Relaxed structures from a DFT study of CH3N(CH3)CH2C(CH2)O adsorbed on Ni-terminated δ-Ni2Si(100) (axes b < a < c)

They can include metastable forms and reference structures, such as a clean host or a free molecule. Learned potentials proposed many of the starting structures, and made any amorphous part.

A slab (C5H10NNi48OSi24), relaxed in rev-vdW-DF2 with the first 32 atoms held:
89
Lattice="10.2355 0 0 -0.551 10.2207 0 0 0 25" pbc="T T F"
Ni 0.311 1.679 6
Ni 7.85 4.234 6
Ni 5.154 6.789 6
Ni 2.457 9.344 6
Ni 4.737 0.949 6.646
Ni 2.041 3.504 6.646
Ni 9.58 6.059 6.646
Ni 6.883 8.614 6.646
Si 9.008 0.055 6.872
Si 6.311 2.61 6.872
Si 3.615 5.165 6.872
Si 0.918 7.72 6.872
Si 2.542 1.332 7.232
Si -0.155 3.887 7.232
Si 7.384 6.443 7.232
Si 4.687 8.998 7.232
Ni 8.507 2.226 7.459
Ni 5.81 4.782 7.459
Ni 3.114 7.337 7.459
Ni 0.417 9.892 7.459
Ni 6.777 0.401 8.104
Ni 4.081 2.956 8.104
Ni 1.384 5.511 8.104
Ni 8.923 8.067 8.104
Ni 0.762 2.154 8.508
Ni 8.3 4.709 8.508
Ni 5.604 7.264 8.508
Ni 2.907 9.819 8.508
Ni 9.268 0.329 9.154
Ni 6.571 2.884 9.154
Ni 3.874 5.439 9.154
Ni 1.178 7.994 9.154
Si 4.995 1.221 9.348
Si 9.84 6.319 9.292
Si 7.135 8.892 9.348
Si 2.297 3.777 9.364
Si 8.734 2.457 9.774
Si 6.042 5.013 9.793
Si 3.346 7.575 9.777
Si 0.631 10.147 9.788
Ni 2.778 1.584 9.925
Ni 0.079 4.13 9.94
Ni 7.624 6.689 9.892
Ni 4.913 9.236 9.931
Ni 7.164 0.81 10.51
Ni 4.488 3.403 10.537
Ni 1.823 5.937 10.576
Ni 9.31 8.501 10.574
Ni 5.217 6.831 11.028
Ni 2.497 9.412 11.026
Ni 0.375 1.781 11.055
Ni 7.907 4.252 11.072
Ni 9.595 6.002 11.508
Ni 4.719 0.939 11.58
Ni 1.976 3.542 11.618
Ni 6.885 8.568 11.588
Si 0.892 7.725 12.015
Ni 8.466 2.111 12.128
Ni 5.785 4.765 12.223
Si 7.411 6.399 12.188
Ni 3.139 7.351 12.191
Ni 0.391 9.918 12.194
Si 2.525 1.367 12.259
Si 6.256 2.553 12.278
Si 3.551 5.115 12.266
Si 4.698 9.002 12.265
Si 8.39 10.131 12.336
Si 10.002 3.849 12.392
Ni 6.747 0.368 12.891
Ni 4.057 2.938 12.888
Ni 1.354 5.677 12.964
Ni 8.991 7.947 12.965
O 9.884 3.904 14.113
C 0.178 5.136 14.555
H 8.357 5.571 14.807
H 2.086 4.225 14.946
C 1.528 5.163 14.928
N 9.232 7.47 14.927
H 1.083 7.87 14.957
C 9.304 5.995 15.166
H 7.129 7.47 15.229
H 0.043 9.245 15.387
C 0.177 8.162 15.501
H 7.932 9.043 15.485
H 1.914 5.968 15.554
C 8.021 7.961 15.639
H 9.345 5.843 16.265
H 0.281 7.911 16.574
H 8.098 7.747 16.722

A slab (C5H10NNi48OSi24), relaxed in rev-vdW-DF2 with the first 32 atoms held:
89
Lattice="10.2355 0 0 -0.551 10.2207 0 0 0 25" pbc="T T F"
Ni 0.311 1.679 6
Ni 7.85 4.234 6
Ni 5.154 6.789 6
Ni 2.457 9.344 6
Ni 4.737 0.949 6.646
Ni 2.041 3.504 6.646
Ni 9.58 6.059 6.646
Ni 6.883 8.614 6.646
Si 9.008 0.055 6.872
Si 6.311 2.61 6.872
Si 3.615 5.165 6.872
Si 0.918 7.72 6.872
Si 2.542 1.332 7.232
Si -0.155 3.887 7.232
Si 7.384 6.443 7.232
Si 4.687 8.998 7.232
Ni 8.507 2.226 7.459
Ni 5.81 4.782 7.459
Ni 3.114 7.337 7.459
Ni 0.417 9.892 7.459
Ni 6.777 0.401 8.104
Ni 4.081 2.956 8.104
Ni 1.384 5.511 8.104
Ni 8.923 8.067 8.104
Ni 0.762 2.154 8.508
Ni 8.3 4.709 8.508
Ni 5.604 7.264 8.508
Ni 2.907 9.819 8.508
Ni 9.268 0.329 9.154
Ni 6.571 2.884 9.154
Ni 3.874 5.439 9.154
Ni 1.178 7.994 9.154
Si 4.989 1.232 9.324
Si 7.14 8.88 9.286
Si 2.297 3.781 9.363
Si 9.846 6.322 9.351
Si 8.752 2.486 9.725
Si 6.044 5.019 9.799
Si 3.349 7.582 9.786
Si 0.649 10.133 9.777
Ni 2.771 1.583 9.935
Ni 7.617 6.68 9.916
Ni 4.938 9.271 9.897
Ni 0.08 4.136 9.952
Ni 4.481 3.415 10.533
Ni 1.808 5.952 10.528
Ni 7.239 0.941 10.648
Ni 9.355 8.453 10.562
Ni 0.285 1.727 11.037
Ni 2.526 9.391 11.029
Ni 7.89 4.153 11.086
Ni 5.185 6.841 11.056
Ni 6.847 8.613 11.499
Ni 4.742 0.932 11.551
Ni 2.013 3.465 11.598
Ni 9.511 6.032 11.589
Si 8.982 0.001 11.96
Si 6.276 2.556 12.172
Ni 5.783 4.771 12.215
Si 7.358 6.458 12.241
Ni 3.063 7.306 12.223
Si 0.817 7.639 12.223
Si 4.653 8.97 12.215
Ni 0.43 9.875 12.168
Si 2.551 1.316 12.274
Si -0.19 3.863 12.277
Si 3.538 5.091 12.31
Ni 8.528 2.156 12.607
Ni 4.078 2.914 12.889
Ni 1.329 5.475 12.877
Ni 6.704 0.304 12.985
Ni 8.852 8.135 12.966
C 8.636 2.074 14.654
H 0.091 0.104 14.885
O 7.034 0.306 14.891
C 8.259 0.705 14.864
H 7.871 2.806 14.937
H 9.656 2.339 14.953
N 8.719 8.509 14.971
H 6.604 8.278 15.085
H 0.588 8.32 15.223
C 8.817 9.967 15.29
H -0.333 6.797 15.363
H 7.569 6.805 15.43
C -0.334 7.867 15.607
C 7.503 7.892 15.57
H 8.863 10.07 16.398
H -0.379 7.996 16.706
H 7.46 8.121 16.652

A slab (C5H10NNi48OSi24), relaxed in rev-vdW-DF2 with the first 32 atoms held:
89
Lattice="10.2355 0 0 -0.551 10.2207 0 0 0 25" pbc="T T F"
Ni 0.311 1.679 6
Ni 7.85 4.234 6
Ni 5.154 6.789 6
Ni 2.457 9.344 6
Ni 4.737 0.949 6.646
Ni 2.041 3.504 6.646
Ni 9.58 6.059 6.646
Ni 6.883 8.614 6.646
Si 9.008 0.055 6.872
Si 6.311 2.61 6.872
Si 3.615 5.165 6.872
Si 0.918 7.72 6.872
Si 2.542 1.332 7.232
Si -0.155 3.887 7.232
Si 7.384 6.443 7.232
Si 4.687 8.998 7.232
Ni 8.507 2.226 7.459
Ni 5.81 4.782 7.459
Ni 3.114 7.337 7.459
Ni 0.417 9.892 7.459
Ni 6.777 0.401 8.104
Ni 4.081 2.956 8.104
Ni 1.384 5.511 8.104
Ni 8.923 8.067 8.104
Ni 0.762 2.154 8.508
Ni 8.3 4.709 8.508
Ni 5.604 7.264 8.508
Ni 2.907 9.819 8.508
Ni 9.268 0.329 9.154
Ni 6.571 2.884 9.154
Ni 3.874 5.439 9.154
Ni 1.178 7.994 9.154
Si 9.825 6.331 9.248
Si 2.313 3.772 9.327
Si 5.002 1.224 9.361
Si 7.136 8.896 9.36
Si 3.361 7.599 9.706
Si 8.735 2.473 9.791
Si 6.023 5.03 9.814
Si 0.645 10.13 9.778
Ni 2.777 1.57 9.925
Ni 0.105 4.156 9.882
Ni 7.599 6.689 9.905
Ni 4.927 9.246 9.94
Ni 7.194 0.837 10.533
Ni 4.507 3.383 10.534
Ni 1.936 5.984 10.649
Ni 9.283 8.522 10.573
Ni 0.351 1.728 11.035
Ni 7.883 4.268 11.075
Ni 5.016 6.829 11.119
Ni 2.512 9.296 11.053
Ni 9.56 6.045 11.44
Ni 2.02 3.504 11.548
Ni 4.694 0.921 11.591
Ni 6.863 8.529 11.602
Si 0.902 7.666 11.924
Ni 8.468 2.16 12.222
Si -0.199 3.838 12.166
Ni 5.763 4.755 12.231
Si 7.376 6.403 12.231
Si 4.652 8.953 12.241
Ni 0.396 9.878 12.17
Si 2.514 1.339 12.253
Si 6.229 2.532 12.314
Si 3.514 5.139 12.286
Si 8.37 10.15 12.277
Ni 3.014 7.353 12.753
Ni 6.726 0.335 12.882
Ni 4.019 2.945 12.9
Ni 1.209 5.452 12.955
Ni 8.98 7.956 13.008
H 9.266 5.11 14.559
O -0.174 7.632 14.585
H 3.24 9.776 14.613
C 0.111 5.24 14.669
H 1.512 9.303 14.697
C 0.575 6.576 14.798
N 2.886 7.693 14.806
H 4.95 8.15 14.987
H 4.553 6.415 15.13
C 2.516 9.103 15.09
H 0.624 4.453 15.229
C 4.226 7.43 15.393
C 1.913 6.784 15.493
H 2.4 5.806 15.593
H 2.519 9.273 16.183
H 1.731 7.189 16.511
H 4.187 7.537 16.493

A slab (C5H10NNi48OSi24), relaxed in rev-vdW-DF2 with the first 32 atoms held:
89
Lattice="10.2355 0 0 -0.551 10.2207 0 0 0 25" pbc="T T F"
Ni 0.311 1.679 6
Ni 7.85 4.234 6
Ni 5.154 6.789 6
Ni 2.457 9.344 6
Ni 4.737 0.949 6.646
Ni 2.041 3.504 6.646
Ni 9.58 6.059 6.646
Ni 6.883 8.614 6.646
Si 9.008 0.055 6.872
Si 6.311 2.61 6.872
Si 3.615 5.165 6.872
Si 0.918 7.72 6.872
Si 2.542 1.332 7.232
Si -0.155 3.887 7.232
Si 7.384 6.443 7.232
Si 4.687 8.998 7.232
Ni 8.507 2.226 7.459
Ni 5.81 4.782 7.459
Ni 3.114 7.337 7.459
Ni 0.417 9.892 7.459
Ni 6.777 0.401 8.104
Ni 4.081 2.956 8.104
Ni 1.384 5.511 8.104
Ni 8.923 8.067 8.104
Ni 0.762 2.154 8.508
Ni 8.3 4.709 8.508
Ni 5.604 7.264 8.508
Ni 2.907 9.819 8.508
Ni 9.268 0.329 9.154
Ni 6.571 2.884 9.154
Ni 3.874 5.439 9.154
Ni 1.178 7.994 9.154
Si 4.989 1.229 9.345
Si 7.143 8.876 9.298
Si 2.301 3.777 9.352
Si 9.837 6.33 9.358
Si 8.723 2.478 9.787
Si 6.036 5.013 9.777
Si 3.346 7.569 9.793
Si 0.648 10.131 9.779
Ni 2.768 1.572 9.929
Ni 0.085 4.139 9.922
Ni 7.623 6.688 9.935
Ni 4.926 9.249 9.887
Ni 4.468 3.369 10.514
Ni 1.79 5.962 10.543
Ni 7.169 0.829 10.58
Ni 9.361 8.494 10.589
Ni 0.353 1.747 11.028
Ni 7.919 4.331 11.033
Ni 2.521 9.387 11.03
Ni 5.213 6.814 11.06
Ni 6.894 8.56 11.519
Ni 4.741 0.912 11.585
Ni 2.019 3.498 11.585
Ni 9.534 6.108 11.615
Si 8.978 0.06 12.026
Ni 5.768 4.676 12.132
Ni 8.483 2.255 12.2
Ni 3.101 7.32 12.226
Si 4.715 8.965 12.182
Ni 0.442 9.909 12.191
Si 2.554 1.341 12.263
Si 6.247 2.479 12.331
Si -0.175 3.932 12.259
Si 3.556 5.106 12.288
Si 7.334 6.394 12.343
Si 0.868 7.676 12.257
Ni 4.052 2.926 12.897
Ni 1.361 5.501 12.903
Ni 6.841 0.295 12.976
Ni 8.892 8.245 12.987
C 7.279 6.338 14.329
H 8.057 5.627 14.639
H 6.287 6.031 14.689
C 7.649 7.744 14.686
H 5.55 8.185 14.774
O 8.872 8.069 14.915
N 6.45 10.066 14.954
H 9.097 0.163 15.128
C 6.483 8.596 15.185
H 4.333 10.102 15.161
H 5.701 1.44 15.448
H 8.071 1.601 15.426
C 5.766 0.357 15.609
C 8.169 0.519 15.583
H 6.465 8.416 16.285
H 5.793 0.145 16.694
H 8.188 0.299 16.667

A slab (C5H10NNi48OSi24), relaxed in rev-vdW-DF2 with the first 32 atoms held:
89
Lattice="10.2355 0 0 -0.551 10.2207 0 0 0 25" pbc="T T F"
Ni 0.311 1.679 6
Ni 7.85 4.234 6
Ni 5.154 6.789 6
Ni 2.457 9.344 6
Ni 4.737 0.949 6.646
Ni 2.041 3.504 6.646
Ni 9.58 6.059 6.646
Ni 6.883 8.614 6.646
Si 9.008 0.055 6.872
Si 6.311 2.61 6.872
Si 3.615 5.165 6.872
Si 0.918 7.72 6.872
Si 2.542 1.332 7.232
Si -0.155 3.887 7.232
Si 7.384 6.443 7.232
Si 4.687 8.998 7.232
Ni 8.507 2.226 7.459
Ni 5.81 4.782 7.459
Ni 3.114 7.337 7.459
Ni 0.417 9.892 7.459
Ni 6.777 0.401 8.104
Ni 4.081 2.956 8.104
Ni 1.384 5.511 8.104
Ni 8.923 8.067 8.104
Ni 0.762 2.154 8.508
Ni 8.3 4.709 8.508
Ni 5.604 7.264 8.508
Ni 2.907 9.819 8.508
Ni 9.268 0.329 9.154
Ni 6.571 2.884 9.154
Ni 3.874 5.439 9.154
Ni 1.178 7.994 9.154
Si 4.993 1.229 9.349
Si 9.851 6.329 9.328
Si 7.134 8.885 9.258
Si 2.302 3.782 9.356
Si 0.662 10.154 9.704
Si 8.736 2.461 9.789
Si 6.042 5.026 9.793
Si 3.326 7.588 9.811
Ni 2.778 1.582 9.923
Ni 0.078 4.128 9.931
Ni 7.645 6.705 9.882
Ni 4.907 9.24 9.908
Ni 4.492 3.394 10.525
Ni 1.81 5.937 10.534
Ni 7.146 0.847 10.569
Ni 9.464 8.568 10.668
Ni 7.901 4.288 11.03
Ni 0.362 1.623 11.058
Ni 5.182 6.815 11.07
Ni 2.308 9.382 11.127
Ni 6.878 8.578 11.452
Ni 4.716 0.865 11.578
Ni 1.994 3.475 11.585
Ni 9.56 6.071 11.555
Si 8.973 0.001 12.005
Si 2.517 1.29 12.214
Ni 8.488 2.215 12.191
Ni 5.78 4.704 12.214
Si 7.347 6.396 12.181
Ni 3.07 7.313 12.223
Si 4.697 8.951 12.236
Si 6.235 2.47 12.297
Si -0.185 3.894 12.266
Si 3.538 5.088 12.297
Si 0.822 7.711 12.281
Ni 0.339 9.945 12.778
Ni 4.039 2.893 12.863
Ni 1.328 5.504 12.891
Ni 6.826 0.284 12.984
Ni 8.807 7.993 12.992
H 1.128 2.176 14.684
N 0.691 0.098 14.849
O 8.185 8.365 14.786
H 9.249 1.367 14.88
H 2.536 1.129 15.036
C 7.879 9.601 14.952
C 6.538 10.078 14.979
C 1.472 1.299 15.247
H 5.789 9.321 15.227
C 9.529 0.382 15.285
H 1.748 9.014 15.27
H 6.934 0.836 15.449
H 0.125 8.263 15.404
C 0.711 9.164 15.599
H 1.347 1.487 16.33
H 9.537 0.468 16.393
H 0.7 9.385 16.683
